Relaxed point defects in Zr4Co2Mn3Fe3 (P-6m2)

Each is one defect in a periodic cell, named by the atoms that it adds and removes. Nearby atoms may have rearranged, and its site needn't be the most stable one. Unless it was free, the lattice is the bulk crystal's, which may come from another functional.

One Zr vacancy (Co8Fe12Mn12Zr15, net moment 63.5 μB), relaxed in r2SCAN:
47
Lattice="-5.1487 0 8.0828 -5.1487 0 -8.0828 5.1487 -8.9177 0" pbc="T T T"
Co -0.032 -8.916 -6.019
Co -2.574 -4.451 -6.007
Fe -0.022 -7.444 -4.06
Fe -3.87 -5.193 -4.075
Fe -1.278 -5.193 -4.075
Fe -2.574 -2.95 -4.079
Fe -6.448 -0.74 -4.051
Fe -3.898 -0.736 -4.061
Zr -2.574 -7.414 -2.574
Zr -5.149 -2.964 -2.534
Zr 0 -2.964 -2.534
Co 0.007 -8.916 -2.107
Co -2.574 -4.429 -2.12
Zr -5.174 -5.942 -1.575
Zr 0.025 -5.942 -1.575
Zr -2.574 -1.448 -1.591
Zr -7.723 -1.476 -1.544
Mn -3.891 -8.171 -0.107
Mn -1.258 -8.171 -0.107
Mn -2.574 -5.9 -0.124
Mn 1.274 -8.166 -0.029
Mn 3.874 -8.166 -0.029
Mn 2.574 -5.921 -0.016
Mn -6.446 -3.712 0.009
Mn -3.849 -3.71 -0.01
Mn -1.3 -3.71 -0.01
Mn 1.298 -3.712 0.009
Mn -5.149 -1.456 -0.003
Mn 0 -1.456 -0.003
Zr -2.574 -1.472 1.537
Zr -4.977 -6.029 1.606
Zr -0.172 -6.029 1.606
Zr -7.723 -1.273 1.613
Co 0.032 -8.916 2.063
Co -2.574 -4.417 2.066
Zr 2.574 -7.398 2.486
Zr -5.163 -2.969 2.511
Zr 0.015 -2.969 2.511
Fe 0.022 -7.444 4.023
Fe -3.846 -5.159 4.033
Fe -1.302 -5.159 4.033
Fe -2.574 -2.948 4.036
Fe -6.4 -0.736 4.022
Fe -3.849 -0.74 4.032
Zr -2.574 -7.42 5.251
Co -0.007 -8.916 5.976
Co -2.574 -4.437 5.996

One Mn vacancy (Co8Fe12Mn11Zr16, net moment 59.3 μB), relaxed in r2SCAN:
47
Lattice="-5.1487 0 8.0828 -5.1487 0 -8.0828 5.1487 -8.9177 0" pbc="T T T"
Co 0.013 -8.913 -6.006
Co -2.568 -4.459 -6.011
Fe -1.284 -5.204 -4.052
Fe 0.022 -7.43 -4.035
Fe -3.851 -5.198 -4.041
Fe -2.586 -2.979 -4.031
Fe -6.435 -0.75 -4.044
Fe -3.862 -0.74 -4.042
Zr -2.543 -7.446 -2.568
Zr 2.592 -7.424 -2.506
Zr -5.157 -2.983 -2.517
Zr -0.02 -2.963 -2.528
Co -0.051 -8.89 -2.1
Co -2.571 -4.472 -2.074
Zr -5.117 -5.959 -1.556
Zr 0.031 -5.896 -1.575
Zr -7.757 -1.532 -1.576
Zr -2.587 -1.479 -1.552
Mn -3.808 -8.214 0
Mn 3.875 -8.182 0
Mn 1.194 -8.132 0
Mn -2.514 -5.968 0
Mn 2.58 -5.931 0
Mn -6.446 -3.722 0
Mn -3.849 -3.719 0
Mn -1.297 -3.73 0
Mn 1.3 -3.721 0
Mn 0.007 -1.472 0
Mn -5.238 -1.422 0
Zr -5.117 -5.959 1.556
Zr 0.031 -5.896 1.575
Zr -7.757 -1.532 1.576
Zr -2.587 -1.479 1.552
Co -0.051 -8.89 2.1
Co -2.571 -4.472 2.074
Zr 2.592 -7.424 2.506
Zr -5.157 -2.983 2.517
Zr -0.02 -2.963 2.528
Zr -2.543 -7.446 2.568
Fe 0.022 -7.43 4.035
Fe -3.851 -5.198 4.041
Fe -2.586 -2.979 4.031
Fe -6.435 -0.75 4.044
Fe -3.862 -0.74 4.042
Fe -1.284 -5.204 4.052
Co 0.013 -8.913 6.006
Co -2.568 -4.459 6.011

One Fe vacancy (Co8Fe11Mn12Zr16, net moment 58.3 μB), relaxed in r2SCAN:
47
Lattice="-5.1487 0 8.0828 -5.1487 0 -8.0828 5.1487 -8.9177 0" pbc="T T T"
Co -2.568 -4.464 -5.999
Co -5.15 -0.001 -5.994
Fe -0.006 -7.448 -4.041
Fe -3.829 -5.2 -4.041
Fe -2.557 -3 -4.041
Fe -3.859 -0.756 -4.041
Fe -6.43 -0.748 -4.041
Zr -2.584 -7.44 -2.517
Zr 2.56 -7.422 -2.521
Zr -5.13 -2.986 -2.522
Zr 0.006 -2.963 -2.516
Co -2.568 -4.464 -2.084
Co -5.15 -0.001 -2.089
Zr -5.153 -5.952 -1.554
Zr -7.715 -1.487 -1.555
Zr -2.569 -1.482 -1.558
Zr -0.021 -5.935 -1.54
Mn -3.878 -8.176 0.004
Mn -1.279 -8.186 0.005
Mn 1.271 -8.176 -0.004
Mn 3.87 -8.186 -0.005
Mn -2.579 -5.932 -0.012
Mn 2.57 -5.932 0.012
Mn -6.445 -3.724 0.013
Mn -3.845 -3.719 0.008
Mn -1.297 -3.724 -0.013
Mn 1.303 -3.719 -0.008
Mn -5.147 -1.475 -0.006
Mn 0.002 -1.475 0.006
Zr -5.17 -5.935 1.54
Zr -0.004 -5.952 1.554
Zr -7.718 -1.482 1.558
Zr -2.566 -1.487 1.555
Co -2.57 -4.459 2.086
Co -5.149 -0.001 2.08
Zr -2.589 -7.422 2.521
Zr 2.565 -7.44 2.517
Zr -5.142 -2.963 2.516
Zr 0.019 -2.986 2.522
Fe -0.006 -7.433 4.041
Fe -3.847 -5.191 4.041
Fe -1.273 -5.201 4.041
Fe -2.564 -2.976 4.041
Fe -6.436 -0.742 4.041
Fe -3.863 -0.746 4.041
Co -2.57 -4.459 5.997
Co -5.149 -0.001 6.003

One Co vacancy (Co7Fe12Mn12Zr16, net moment 59.9 μB), relaxed in r2SCAN:
47
Lattice="-5.1487 0 8.0828 -5.1487 0 -8.0828 5.1487 -8.9177 0" pbc="T T T"
Co -2.577 -4.462 -6.023
Fe 0 -7.46 -4.136
Fe -3.858 -5.204 -4.065
Fe -1.289 -5.209 -4.058
Fe -2.578 -2.973 -4.056
Fe -6.414 -0.73 -4.132
Fe -3.883 -0.73 -4.132
Zr -5.149 -2.967 -2.554
Zr -2.565 -7.437 -2.547
Zr 2.565 -7.437 -2.547
Zr 0 -2.978 -2.524
Co -2.576 -4.461 -2.103
Co -5.149 -0.001 -2.136
Zr 0 -5.955 -1.586
Zr -5.149 -5.933 -1.577
Zr -7.703 -1.491 -1.573
Zr -2.594 -1.491 -1.573
Mn -3.846 -8.169 -0.028
Mn -1.274 -8.189 -0.023
Mn 1.274 -8.189 -0.023
Mn 3.846 -8.169 -0.028
Mn -2.576 -5.934 -0.017
Mn 2.576 -5.934 -0.017
Mn -6.448 -3.725 -0.018
Mn -3.849 -3.725 -0.018
Mn -1.302 -3.722 -0.016
Mn 1.302 -3.722 -0.016
Mn -5.149 -1.472 -0.024
Mn 0 -1.504 -0.026
Zr -5.149 -5.872 1.539
Zr 0 -5.947 1.531
Zr -7.658 -1.523 1.539
Zr -2.64 -1.523 1.539
Co 0 -8.916 2.06
Co -2.571 -4.462 2.059
Zr -2.553 -7.424 2.498
Zr 2.553 -7.424 2.498
Zr -5.149 -2.972 2.527
Zr 0 -2.995 2.496
Fe 0 -7.436 4.022
Fe -3.859 -5.209 4.025
Fe -1.291 -5.204 4.018
Fe -2.571 -2.973 4.027
Fe -6.438 -0.741 4.032
Fe -3.859 -0.741 4.032
Co -2.573 -4.461 5.98
Co -5.149 -0.001 5.992
